Relaxed structures from a DFT study of these cases:
- a 2-atom Ag cluster on TiN(111), with a full layer of NH in the places of the next N
- a single Ag adatom on TiN(111), with a full layer of NH in the places of the next N
- a 3-atom Ag cluster on TiN(111), with a full layer of NH in the places of the next N
- a 4-atom Ag cluster on TiN(111), with a full layer of NH in the places of the next N
- a 5-atom Ag cluster on TiN(111), with a full layer of NH in the places of the next N
- a 6-atom Ag cluster on TiN(111), with a full layer of NH in the places of the next N

They can include metastable forms and reference structures, such as a clean host or a free molecule. Learned potentials proposed many of the starting structures, and made any amorphous part.

A slab (Ag5H12N48O12Ti48), relaxed in RPBE with the first 48 atoms held:
125
Lattice="10.3475 0 0 -5.1737 8.9612 0 0 0 28.9" pbc="T T F"
O 1.725 0 2
O 6.898 0 2
O -0.862 1.494 2
O 4.311 1.494 2
O 1.725 2.987 2
O 6.898 2.987 2
O -0.862 4.481 2
O 4.311 4.481 2
O -3.449 5.974 2
O 1.725 5.974 2
O -0.862 7.468 2
O 4.311 7.468 2
Ti 3.449 0 2.95
Ti 8.623 0 2.95
Ti 0.862 1.494 2.95
Ti 6.036 1.494 2.95
Ti -1.725 2.987 2.95
Ti 3.449 2.987 2.95
Ti 0.862 4.481 2.95
Ti 6.036 4.481 2.95
Ti -1.725 5.974 2.95
Ti 3.449 5.974 2.95
Ti -4.312 7.468 2.95
Ti 0.862 7.468 2.95
N 0 0 4.17
N 5.174 0 4.17
N 2.587 1.494 4.17
N 7.761 1.494 4.17
N 0 2.987 4.17
N 5.174 2.987 4.17
N -2.587 4.481 4.17
N 2.587 4.481 4.17
N 0 5.974 4.17
N 5.174 5.974 4.17
N -2.587 7.468 4.17
N 2.587 7.468 4.17
Ti 1.725 0 5.389
Ti 6.898 0 5.389
Ti -0.862 1.494 5.389
Ti 4.311 1.494 5.389
Ti 1.725 2.987 5.389
Ti 6.898 2.987 5.389
Ti -0.862 4.481 5.389
Ti 4.311 4.481 5.389
Ti -3.449 5.974 5.389
Ti 1.725 5.974 5.389
Ti -0.862 7.468 5.389
Ti 4.311 7.468 5.389
N 0.861 1.494 6.635
N 6.034 1.495 6.633
N -1.726 2.989 6.64
N 3.449 2.99 6.639
N 0.863 4.481 6.643
N 6.038 4.484 6.644
N -1.724 5.973 6.641
N 3.451 5.974 6.64
N -4.31 7.466 6.644
N 0.863 7.466 6.642
N -1.726 8.959 6.639
N 3.448 8.959 6.639
Ti 0.002 0.004 7.879
Ti 5.174 0.009 7.877
Ti 2.578 1.493 7.873
Ti 7.749 1.492 7.875
Ti -0.002 2.981 7.884
Ti 5.177 2.983 7.878
Ti -2.578 4.489 7.894
Ti 2.597 4.491 7.892
Ti -0.006 5.973 7.894
Ti 5.165 5.976 7.896
Ti -2.579 7.46 7.891
Ti 2.594 7.458 7.889
N 1.724 0.002 9.116
N 6.897 0.005 9.108
N -0.86 1.491 9.113
N 4.315 1.494 9.114
N 1.726 2.982 9.108
N 6.897 2.985 9.115
N -0.871 4.488 9.133
N 4.304 4.497 9.136
N -3.431 5.976 9.138
N 1.738 5.975 9.129
N -0.874 7.459 9.127
N 4.305 7.455 9.136
Ti 3.46 0.004 10.35
Ti 8.642 0.014 10.33
Ti -1.712 2.978 10.347
Ti 3.464 2.981 10.333
Ti 0.85 4.469 10.32
Ti 6.02 4.48 10.334
Ti 0.848 7.484 10.306
Ti 0.876 1.494 10.393
Ti 6.047 1.497 10.393
Ti 6.03 7.472 10.35
Ti -1.724 5.967 10.48
Ti 3.431 5.981 10.487
N 0.006 0.005 11.463
N 5.181 0.004 11.461
N 2.595 1.498 11.469
N 7.768 1.49 11.473
N 0.012 2.977 11.461
N 5.182 2.986 11.465
N 2.567 4.46 11.506
N 7.75 4.461 11.517
N 0.017 5.97 11.507
N 5.18 5.975 11.496
N -2.598 7.485 11.494
N 2.557 7.487 11.524
H 0.604 6.106 12.344
H 2.413 4.037 12.425
H 7.458 4.147 12.447
H 2.411 8.011 12.392
H 2.63 1.475 12.489
H 7.804 1.516 12.493
H -0.016 3.011 12.482
H 5.123 2.996 12.484
H 5.421 5.967 12.49
H -2.691 7.666 12.495
H -0.02 8.926 12.481
H 5.147 8.952 12.484
Ag -1.308 5.643 13.537
Ag 3.008 6.04 13.575
Ag 0.828 5.822 15.346
Ag -1.831 5.66 16.163
Ag 3.467 5.876 16.212

A slab (Ag5H12N48O12Ti48), relaxed in PBEsol with the first 48 atoms held:
125
Lattice="10.3475 0 0 -5.1737 8.9612 0 0 0 28.9" pbc="T T F"
O 1.725 0 2
O 6.898 0 2
O -0.862 1.494 2
O 4.311 1.494 2
O 1.725 2.987 2
O 6.898 2.987 2
O -0.862 4.481 2
O 4.311 4.481 2
O -3.449 5.974 2
O 1.725 5.974 2
O -0.862 7.468 2
O 4.311 7.468 2
Ti 3.449 0 2.95
Ti 8.623 0 2.95
Ti 0.862 1.494 2.95
Ti 6.036 1.494 2.95
Ti -1.725 2.987 2.95
Ti 3.449 2.987 2.95
Ti 0.862 4.481 2.95
Ti 6.036 4.481 2.95
Ti -1.725 5.974 2.95
Ti 3.449 5.974 2.95
Ti -4.312 7.468 2.95
Ti 0.862 7.468 2.95
N 0 0 4.17
N 5.174 0 4.17
N 2.587 1.494 4.17
N 7.761 1.494 4.17
N 0 2.987 4.17
N 5.174 2.987 4.17
N -2.587 4.481 4.17
N 2.587 4.481 4.17
N 0 5.974 4.17
N 5.174 5.974 4.17
N -2.587 7.468 4.17
N 2.587 7.468 4.17
Ti 1.725 0 5.389
Ti 6.898 0 5.389
Ti -0.862 1.494 5.389
Ti 4.311 1.494 5.389
Ti 1.725 2.987 5.389
Ti 6.898 2.987 5.389
Ti -0.862 4.481 5.389
Ti 4.311 4.481 5.389
Ti -3.449 5.974 5.389
Ti 1.725 5.974 5.389
Ti -0.862 7.468 5.389
Ti 4.311 7.468 5.389
N 8.621 -0.001 6.592
N 0.859 1.495 6.592
N 6.035 1.495 6.589
N -1.725 2.989 6.596
N 3.449 2.99 6.592
N 0.863 4.481 6.598
N 6.04 4.483 6.596
N -1.723 5.973 6.597
N 3.451 5.973 6.595
N -4.311 7.466 6.594
N 0.862 7.464 6.595
N -1.726 8.959 6.59
Ti 5.169 0.008 7.793
Ti 2.584 1.492 7.791
Ti 7.752 1.49 7.8
Ti -0.006 2.989 7.816
Ti 5.175 2.988 7.8
Ti -2.577 4.484 7.822
Ti 2.597 4.487 7.815
Ti -0.004 5.967 7.827
Ti 5.172 5.977 7.811
Ti -2.587 7.469 7.806
Ti 2.593 7.461 7.806
Ti 5.172 8.958 7.8
N 6.898 0.005 9.002
N 4.315 1.492 9.007
N 9.484 1.494 9.007
N 1.727 2.986 9.002
N 6.901 2.984 9.012
N -0.869 4.483 9.045
N 4.306 4.494 9.024
N -3.439 5.978 9.02
N 1.736 5.971 9.023
N -0.874 7.464 9.012
N 4.306 7.456 9.026
N -3.446 8.96 9.009
Ti 8.647 0.018 10.204
Ti 0.884 1.479 10.211
Ti 6.047 1.501 10.242
Ti -1.717 2.982 10.239
Ti 3.459 2.972 10.197
Ti 0.855 4.481 10.222
Ti 6.007 4.476 10.188
Ti -4.312 7.47 10.218
Ti 0.864 7.493 10.165
Ti -1.714 8.956 10.222
Ti -1.737 5.98 10.287
Ti 3.438 5.98 10.294
N 0.007 0.009 11.297
N 2.592 1.499 11.302
N 7.766 1.486 11.316
N 0.019 2.966 11.314
N 5.18 2.985 11.3
N 2.569 4.451 11.348
N 0.017 5.995 11.333
N 5.182 5.973 11.345
N -2.594 7.477 11.323
N 2.561 7.496 11.343
N 0.009 8.96 11.299
N 7.741 4.467 11.362
H 2.372 3.971 12.242
H 7.222 4.316 12.241
H 0.448 6.401 12.186
H 2.43 7.985 12.242
H 5.168 0.002 12.322
H 2.615 1.446 12.324
H 7.788 1.533 12.339
H 0.133 2.701 12.302
H 5.099 3.004 12.321
H 5.477 6.003 12.332
H -2.588 7.508 12.346
H 5.166 8.932 12.32
Ag -0.934 4.739 13.002
Ag 3.179 5.941 13.096
Ag 1.112 5.223 14.7
Ag -1.177 4.169 15.519
Ag 3.43 6.069 15.671

A slab (Ag6H12N48O12Ti48), relaxed in r2SCAN+rVV10 with the first 48 atoms held:
126
Lattice="10.3475 0 0 -5.1737 8.9612 0 0 0 28.9" pbc="T T F"
O 1.725 0 2
O 6.898 0 2
O -0.862 1.494 2
O 4.311 1.494 2
O 1.725 2.987 2
O 6.898 2.987 2
O -0.862 4.481 2
O 4.311 4.481 2
O -3.449 5.974 2
O 1.725 5.974 2
O -0.862 7.468 2
O 4.311 7.468 2
Ti 3.449 0 2.95
Ti 8.623 0 2.95
Ti 0.862 1.494 2.95
Ti 6.036 1.494 2.95
Ti -1.725 2.987 2.95
Ti 3.449 2.987 2.95
Ti 0.862 4.481 2.95
Ti 6.036 4.481 2.95
Ti -1.725 5.974 2.95
Ti 3.449 5.974 2.95
Ti -4.312 7.468 2.95
Ti 0.862 7.468 2.95
N 0 0 4.17
N 5.174 0 4.17
N 2.587 1.494 4.17
N 7.761 1.494 4.17
N 0 2.987 4.17
N 5.174 2.987 4.17
N -2.587 4.481 4.17
N 2.587 4.481 4.17
N 0 5.974 4.17
N 5.174 5.974 4.17
N -2.587 7.468 4.17
N 2.587 7.468 4.17
Ti 1.725 0 5.389
Ti 6.898 0 5.389
Ti -0.862 1.494 5.389
Ti 4.311 1.494 5.389
Ti 1.725 2.987 5.389
Ti 6.898 2.987 5.389
Ti -0.862 4.481 5.389
Ti 4.311 4.481 5.389
Ti -3.449 5.974 5.389
Ti 1.725 5.974 5.389
Ti -0.862 7.468 5.389
Ti 4.311 7.468 5.389
N 3.45 -0.001 6.605
N 8.622 0 6.605
N 0.862 1.494 6.604
N 6.035 1.494 6.605
N 3.45 2.989 6.605
N 8.622 2.987 6.605
N 0.863 4.482 6.605
N 6.036 4.481 6.607
N -1.724 5.973 6.605
N 3.45 5.975 6.605
N -4.311 7.467 6.605
N 0.862 7.468 6.605
Ti 2.59 1.493 7.818
Ti 7.758 1.495 7.821
Ti -0.001 2.99 7.817
Ti 5.174 2.987 7.824
Ti -2.587 4.481 7.824
Ti 2.589 4.482 7.821
Ti 0.001 5.976 7.822
Ti 5.173 5.974 7.824
Ti -2.586 7.465 7.821
Ti 2.585 7.468 7.822
Ti 0.001 8.96 7.822
Ti 5.172 8.959 7.818
N 6.898 0.001 9.044
N -0.864 1.495 9.037
N 4.313 1.495 9.043
N 1.726 2.989 9.038
N 6.898 2.989 9.048
N -0.865 4.481 9.044
N 4.313 4.481 9.048
N 1.725 5.974 9.044
N 6.897 5.973 9.048
N -0.863 7.468 9.044
N 4.312 7.466 9.044
N -3.449 8.96 9.038
Ti 3.454 0 10.277
Ti 0.863 1.494 10.27
Ti 6.037 1.492 10.283
Ti -1.724 2.985 10.284
Ti 3.448 2.989 10.284
Ti 0.86 4.485 10.278
Ti 6.036 4.481 10.293
Ti -1.723 5.976 10.284
Ti 3.447 5.976 10.284
Ti -4.309 7.469 10.285
Ti 0.862 7.468 10.278
Ti 3.447 8.958 10.278
N 0.006 0.003 11.325
N 5.172 0 11.35
N 2.582 1.498 11.325
N 7.762 1.492 11.346
N -0.001 2.981 11.325
N 2.585 4.48 11.346
N -2.586 7.47 11.346
N 2.587 7.47 11.35
N 5.171 2.985 11.35
N -2.584 4.479 11.35
N 0.001 5.974 11.35
N 5.174 5.978 11.35
H 10.307 0.041 12.348
H 2.572 1.438 12.348
H 0.055 3 12.348
H 7.793 1.486 12.367
H 5.154 2.963 12.367
H -2.557 4.475 12.367
H 2.566 4.455 12.367
H -0.014 6.005 12.373
H 5.163 6.002 12.367
H 2.567 7.443 12.373
H -2.596 7.5 12.367
H 0.032 8.958 12.373
Ag 3.618 0.058 14.358
Ag 0.746 4.583 14.354
Ag 3.436 8.795 14.361
Ag -0.528 2.219 14.578
Ag 2.208 2.344 14.577
Ag -4.226 8.873 14.574

A slab (Ag6H12N48O12Ti48), relaxed in r2SCAN+rVV10 with the first 48 atoms held:
126
Lattice="10.3475 0 0 -5.1737 8.9612 0 0 0 28.9" pbc="T T F"
O 1.725 0 2
O 6.898 0 2
O -0.862 1.494 2
O 4.311 1.494 2
O 1.725 2.987 2
O 6.898 2.987 2
O -0.862 4.481 2
O 4.311 4.481 2
O -3.449 5.974 2
O 1.725 5.974 2
O -0.862 7.468 2
O 4.311 7.468 2
Ti 3.449 0 2.95
Ti 8.623 0 2.95
Ti 0.862 1.494 2.95
Ti 6.036 1.494 2.95
Ti -1.725 2.987 2.95
Ti 3.449 2.987 2.95
Ti 0.862 4.481 2.95
Ti 6.036 4.481 2.95
Ti -1.725 5.974 2.95
Ti 3.449 5.974 2.95
Ti -4.312 7.468 2.95
Ti 0.862 7.468 2.95
N 0 0 4.17
N 5.174 0 4.17
N 2.587 1.494 4.17
N 7.761 1.494 4.17
N 0 2.987 4.17
N 5.174 2.987 4.17
N -2.587 4.481 4.17
N 2.587 4.481 4.17
N 0 5.974 4.17
N 5.174 5.974 4.17
N -2.587 7.468 4.17
N 2.587 7.468 4.17
Ti 1.725 0 5.389
Ti 6.898 0 5.389
Ti -0.862 1.494 5.389
Ti 4.311 1.494 5.389
Ti 1.725 2.987 5.389
Ti 6.898 2.987 5.389
Ti -0.862 4.481 5.389
Ti 4.311 4.481 5.389
Ti -3.449 5.974 5.389
Ti 1.725 5.974 5.389
Ti -0.862 7.468 5.389
Ti 4.311 7.468 5.389
N 3.45 0.002 6.606
N 8.623 0 6.606
N 0.864 1.494 6.607
N 6.036 1.494 6.606
N -1.724 2.986 6.606
N 3.449 2.988 6.607
N 0.862 4.48 6.607
N 6.035 4.481 6.605
N -1.724 5.974 6.605
N 3.447 5.974 6.606
N -4.311 7.468 6.605
N 0.862 7.468 6.606
Ti 5.175 0.002 7.821
Ti 10.345 0 7.823
Ti 2.587 1.495 7.825
Ti 7.761 1.492 7.821
Ti 0.001 2.986 7.825
Ti 5.175 2.985 7.822
Ti -2.586 4.478 7.818
Ti 2.585 4.48 7.825
Ti 0.001 5.976 7.823
Ti 5.171 5.975 7.818
Ti -2.585 7.47 7.818
Ti 2.585 7.468 7.821
N 1.725 0.003 9.044
N 6.899 0 9.045
N -0.861 1.493 9.047
N 4.311 1.495 9.047
N 6.898 2.985 9.042
N -0.86 4.479 9.044
N 4.309 4.48 9.044
N -3.449 5.974 9.035
N 1.724 5.973 9.047
N -0.86 7.469 9.043
N 4.31 7.469 9.043
N 1.725 2.987 9.053
Ti 8.625 -0.001 10.283
Ti 0.865 1.494 10.292
Ti 6.037 1.496 10.281
Ti 3.449 2.989 10.292
Ti 8.619 2.984 10.28
Ti 0.861 4.48 10.292
Ti 6.033 4.482 10.275
Ti -1.725 5.971 10.275
Ti 3.449 5.981 10.28
Ti -4.308 7.47 10.275
Ti 0.86 7.468 10.282
Ti -1.72 8.959 10.279
N 5.176 2.989 11.346
N -2.589 4.483 11.326
N -0.003 5.975 11.346
N 5.177 5.975 11.326
N -2.589 7.464 11.326
N -5.173 8.959 11.346
N 2.589 1.49 11.352
N 7.758 1.495 11.351
N -0.004 2.987 11.352
N 2.589 4.484 11.352
N 2.589 7.469 11.351
N -0.001 8.959 11.351
H 7.709 4.458 12.349
H 5.181 6.029 12.349
H -2.543 7.435 12.349
H 5.193 0.031 12.374
H 2.604 1.463 12.368
H 7.776 1.464 12.374
H -0.035 2.99 12.368
H 5.206 3.021 12.367
H 2.607 4.51 12.368
H -0.045 5.987 12.366
H 2.551 7.469 12.374
H 5.188 8.917 12.366
Ag 7.048 2.893 14.374
Ag 4.151 7.403 14.369
Ag -0.842 7.664 14.372
Ag 5.576 5.125 14.573
Ag -2.035 5.268 14.563
Ag -3.527 7.566 14.572

A slab (Ag6H12N48O12Ti48), relaxed in r2SCAN+rVV10 with the first 48 atoms held:
126
Lattice="10.3475 0 0 -5.1737 8.9612 0 0 0 28.9" pbc="T T F"
O 1.725 0 2
O 6.898 0 2
O -0.862 1.494 2
O 4.311 1.494 2
O 1.725 2.987 2
O 6.898 2.987 2
O -0.862 4.481 2
O 4.311 4.481 2
O -3.449 5.974 2
O 1.725 5.974 2
O -0.862 7.468 2
O 4.311 7.468 2
Ti 3.449 0 2.95
Ti 8.623 0 2.95
Ti 0.862 1.494 2.95
Ti 6.036 1.494 2.95
Ti -1.725 2.987 2.95
Ti 3.449 2.987 2.95
Ti 0.862 4.481 2.95
Ti 6.036 4.481 2.95
Ti -1.725 5.974 2.95
Ti 3.449 5.974 2.95
Ti -4.312 7.468 2.95
Ti 0.862 7.468 2.95
N 0 0 4.17
N 5.174 0 4.17
N 2.587 1.494 4.17
N 7.761 1.494 4.17
N 0 2.987 4.17
N 5.174 2.987 4.17
N -2.587 4.481 4.17
N 2.587 4.481 4.17
N 0 5.974 4.17
N 5.174 5.974 4.17
N -2.587 7.468 4.17
N 2.587 7.468 4.17
Ti 1.725 0 5.389
Ti 6.898 0 5.389
Ti -0.862 1.494 5.389
Ti 4.311 1.494 5.389
Ti 1.725 2.987 5.389
Ti 6.898 2.987 5.389
Ti -0.862 4.481 5.389
Ti 4.311 4.481 5.389
Ti -3.449 5.974 5.389
Ti 1.725 5.974 5.389
Ti -0.862 7.468 5.389
Ti 4.311 7.468 5.389
N 8.623 0 6.602
N 0.86 1.493 6.603
N 6.035 1.496 6.604
N -1.726 2.991 6.606
N 3.449 2.987 6.606
N 0.864 4.481 6.605
N 6.036 4.483 6.609
N -1.723 5.974 6.607
N 3.452 5.972 6.606
N 0.865 7.466 6.603
N 6.036 7.465 6.606
N -1.726 8.959 6.603
Ti 10.343 0.001 7.818
Ti 2.581 1.486 7.816
Ti 7.763 1.491 7.814
Ti 0.003 2.989 7.816
Ti 5.174 2.994 7.827
Ti -2.59 4.486 7.831
Ti 2.588 4.481 7.829
Ti 0.008 5.972 7.822
Ti 5.177 5.972 7.837
Ti -2.589 7.465 7.828
Ti 2.589 7.471 7.817
Ti -0.004 8.958 7.809
N 1.725 0.001 9.043
N -0.861 1.493 9.04
N 4.309 1.49 9.03
N 1.72 2.987 9.043
N -0.858 4.481 9.043
N 1.724 5.973 9.046
N -0.86 7.468 9.04
N 4.311 7.469 9.042
N 1.727 8.959 9.035
N 6.892 3.001 9.05
N 4.317 4.483 9.058
N 6.895 5.969 9.062
Ti 3.46 0.006 10.283
Ti 0.866 1.49 10.277
Ti 6.047 1.488 10.256
Ti 3.442 2.991 10.265
Ti 8.62 2.977 10.263
Ti 0.85 4.476 10.301
Ti 6.026 4.496 10.345
Ti -1.727 5.984 10.274
Ti 3.431 5.965 10.262
Ti -4.291 7.479 10.259
Ti 0.867 7.465 10.273
Ti 3.46 8.95 10.284
N 5.183 0.004 11.328
N 2.591 1.495 11.342
N 7.759 1.491 11.319
N 5.162 2.956 11.327
N 2.579 4.474 11.344
N -2.575 7.478 11.347
N -0.008 2.982 11.35
N -2.567 4.479 11.355
N -0.001 5.976 11.351
N 5.165 5.992 11.419
N 2.593 7.467 11.352
N 5.174 8.956 11.354
H 7.754 1.474 12.344
H 5.104 2.721 12.323
H 4.868 6.503 12.255
H 0.008 0.046 12.375
H 5.16 0.011 12.353
H 2.621 1.508 12.364
H -0.028 2.943 12.367
H -2.348 4.41 12.352
H 2.622 4.466 12.36
H 0 6.013 12.366
H -2.583 7.473 12.366
H 2.541 7.524 12.368
Ag 5.847 4.738 13.377
Ag 3.599 0.275 14.472
Ag 8.899 0.691 14.495
Ag 6.255 0.44 14.581
Ag 7.408 2.941 14.61
Ag 4.702 2.718 14.732

A slab (Ag6H12N48O12Ti48), relaxed in r2SCAN+rVV10 with the first 48 atoms held:
126
Lattice="10.3475 0 0 -5.1737 8.9612 0 0 0 28.9" pbc="T T F"
O 1.725 0 2
O 6.898 0 2
O -0.862 1.494 2
O 4.311 1.494 2
O 1.725 2.987 2
O 6.898 2.987 2
O -0.862 4.481 2
O 4.311 4.481 2
O -3.449 5.974 2
O 1.725 5.974 2
O -0.862 7.468 2
O 4.311 7.468 2
Ti 3.449 0 2.95
Ti 8.623 0 2.95
Ti 0.862 1.494 2.95
Ti 6.036 1.494 2.95
Ti -1.725 2.987 2.95
Ti 3.449 2.987 2.95
Ti 0.862 4.481 2.95
Ti 6.036 4.481 2.95
Ti -1.725 5.974 2.95
Ti 3.449 5.974 2.95
Ti -4.312 7.468 2.95
Ti 0.862 7.468 2.95
N 0 0 4.17
N 5.174 0 4.17
N 2.587 1.494 4.17
N 7.761 1.494 4.17
N 0 2.987 4.17
N 5.174 2.987 4.17
N -2.587 4.481 4.17
N 2.587 4.481 4.17
N 0 5.974 4.17
N 5.174 5.974 4.17
N -2.587 7.468 4.17
N 2.587 7.468 4.17
Ti 1.725 0 5.389
Ti 6.898 0 5.389
Ti -0.862 1.494 5.389
Ti 4.311 1.494 5.389
Ti 1.725 2.987 5.389
Ti 6.898 2.987 5.389
Ti -0.862 4.481 5.389
Ti 4.311 4.481 5.389
Ti -3.449 5.974 5.389
Ti 1.725 5.974 5.389
Ti -0.862 7.468 5.389
Ti 4.311 7.468 5.389
N 3.452 0 6.604
N 0.859 1.492 6.605
N 6.037 1.494 6.607
N 3.449 2.988 6.601
N 8.621 2.985 6.607
N 0.861 4.48 6.604
N 6.037 4.482 6.601
N -1.721 5.975 6.605
N 3.449 5.977 6.606
N -4.311 7.47 6.604
N 0.865 7.468 6.609
N 3.447 8.96 6.61
Ti 2.585 1.496 7.809
Ti 7.762 1.485 7.837
Ti 0 2.987 7.82
Ti 5.17 2.999 7.814
Ti -2.588 4.484 7.815
Ti 2.583 4.48 7.815
Ti 0.002 5.967 7.828
Ti 5.178 5.978 7.815
Ti -2.587 7.467 7.816
Ti 2.587 7.47 7.838
Ti -5.172 8.957 7.827
Ti 0.007 8.957 7.831
N 4.309 1.498 9.029
N 1.723 2.989 9.043
N 6.898 2.991 9.035
N -0.86 4.483 9.047
N 4.31 4.483 9.036
N -3.447 5.975 9.044
N 1.72 5.974 9.048
N -0.858 7.462 9.044
N -3.454 8.96 9.038
N 9.485 1.487 9.051
N 4.313 7.474 9.05
N 1.731 8.955 9.071
Ti 3.427 -0.001 10.249
Ti 3.466 5.949 10.23
Ti 8.622 0.001 10.328
Ti 0.854 1.494 10.278
Ti 6.034 1.496 10.272
Ti -1.712 3.007 10.262
Ti 3.449 2.977 10.274
Ti 0.876 4.488 10.292
Ti 6.043 4.473 10.275
Ti -1.72 5.983 10.287
Ti 0.86 7.474 10.307
Ti 6.028 7.458 10.287
N 5.144 0.015 11.317
N 2.587 1.491 11.329
N 7.761 1.52 11.343
N 0.002 2.989 11.346
N 5.174 2.983 11.329
N 2.596 4.482 11.347
N 7.76 4.478 11.347
N 5.17 5.966 11.346
N -2.589 7.472 11.341
N 0.008 0 11.367
N 0 5.976 11.363
N 2.585 7.464 11.418
H 2.856 6.901 12.232
H 4.943 0.091 12.318
H 7.781 1.764 12.336
H 0.05 0 12.385
H 2.579 1.447 12.353
H 0.018 2.982 12.362
H 5.161 3.004 12.353
H 2.654 4.411 12.362
H 7.735 4.486 12.365
H 5.192 5.921 12.367
H 0 5.979 12.38
H -2.559 7.517 12.362
Ag 1.922 8.672 13.363
Ag 5.118 4.372 14.523
Ag -3.066 8.95 14.497
Ag 6.321 1.955 14.599
Ag 3.578 2.206 14.565
Ag -0.397 8.683 14.719

A slab (Ag6H12N48O12Ti48), relaxed in RPBE with the first 48 atoms held:
126
Lattice="10.3475 0 0 -5.1737 8.9612 0 0 0 28.9" pbc="T T F"
O 1.725 0 2
O 6.898 0 2
O -0.862 1.494 2
O 4.311 1.494 2
O 1.725 2.987 2
O 6.898 2.987 2
O -0.862 4.481 2
O 4.311 4.481 2
O -3.449 5.974 2
O 1.725 5.974 2
O -0.862 7.468 2
O 4.311 7.468 2
Ti 3.449 0 2.95
Ti 8.623 0 2.95
Ti 0.862 1.494 2.95
Ti 6.036 1.494 2.95
Ti -1.725 2.987 2.95
Ti 3.449 2.987 2.95
Ti 0.862 4.481 2.95
Ti 6.036 4.481 2.95
Ti -1.725 5.974 2.95
Ti 3.449 5.974 2.95
Ti -4.312 7.468 2.95
Ti 0.862 7.468 2.95
N 0 0 4.17
N 5.174 0 4.17
N 2.587 1.494 4.17
N 7.761 1.494 4.17
N 0 2.987 4.17
N 5.174 2.987 4.17
N -2.587 4.481 4.17
N 2.587 4.481 4.17
N 0 5.974 4.17
N 5.174 5.974 4.17
N -2.587 7.468 4.17
N 2.587 7.468 4.17
Ti 1.725 0 5.389
Ti 6.898 0 5.389
Ti -0.862 1.494 5.389
Ti 4.311 1.494 5.389
Ti 1.725 2.987 5.389
Ti 6.898 2.987 5.389
Ti -0.862 4.481 5.389
Ti 4.311 4.481 5.389
Ti -3.449 5.974 5.389
Ti 1.725 5.974 5.389
Ti -0.862 7.468 5.389
Ti 4.311 7.468 5.389
N 3.449 0 6.639
N 8.623 0 6.639
N 0.862 1.494 6.638
N 6.036 1.494 6.639
N -1.725 2.987 6.639
N 3.45 2.987 6.639
N 0.862 4.481 6.639
N 6.036 4.481 6.641
N -1.725 5.974 6.639
N 3.449 5.974 6.639
N -4.311 7.467 6.639
N 0.862 7.468 6.639
Ti 0.002 0.001 7.878
Ti 5.175 0 7.879
Ti 2.585 1.495 7.878
Ti 7.76 1.495 7.879
Ti 0 2.985 7.878
Ti 5.173 2.986 7.881
Ti -2.585 4.481 7.881
Ti 2.589 4.481 7.879
Ti 0 5.976 7.879
Ti 5.173 5.976 7.881
Ti -2.588 7.466 7.879
Ti 2.586 7.467 7.879
N 1.724 0 9.12
N 6.898 0 9.122
N -0.862 1.494 9.12
N 4.312 1.494 9.121
N 1.725 2.987 9.12
N 6.899 2.987 9.123
N -0.863 4.481 9.121
N 4.311 4.481 9.123
N -3.449 5.975 9.123
N 1.725 5.975 9.122
N -0.862 7.468 9.122
N 4.311 7.468 9.121
Ti 3.45 0.004 10.364
Ti 0.862 1.494 10.376
Ti 6.04 1.492 10.38
Ti -1.723 2.985 10.378
Ti 3.447 2.987 10.378
Ti 0.859 4.48 10.364
Ti 6.036 4.481 10.374
Ti -1.725 5.978 10.38
Ti 3.446 5.972 10.38
Ti -4.31 7.47 10.378
Ti 0.862 7.468 10.38
Ti 3.452 8.959 10.364
N 0.001 0 11.468
N 5.175 0.001 11.468
N 2.587 1.494 11.468
N 7.762 1.493 11.468
N -0.001 2.987 11.468
N 5.174 2.987 11.469
N -2.587 4.481 11.469
N 2.586 4.48 11.468
N -0.002 5.975 11.468
N 5.173 5.974 11.469
N -2.587 7.469 11.468
N 2.587 7.466 11.468
H -0.008 0.013 12.489
H 5.154 0 12.489
H 2.579 1.48 12.489
H 7.776 1.479 12.489
H 0.016 2.988 12.489
H 5.17 2.984 12.49
H -2.582 4.479 12.49
H 2.566 4.474 12.489
H 0.01 5.958 12.489
H 5.173 5.98 12.49
H -2.581 7.489 12.489
H 2.596 7.485 12.489
Ag -0.516 2.315 15.871
Ag 2.303 2.292 15.87
Ag 0.913 4.681 15.875
Ag -4.3 8.823 15.871
Ag -1.536 8.833 15.875
Ag 3.284 8.877 15.876
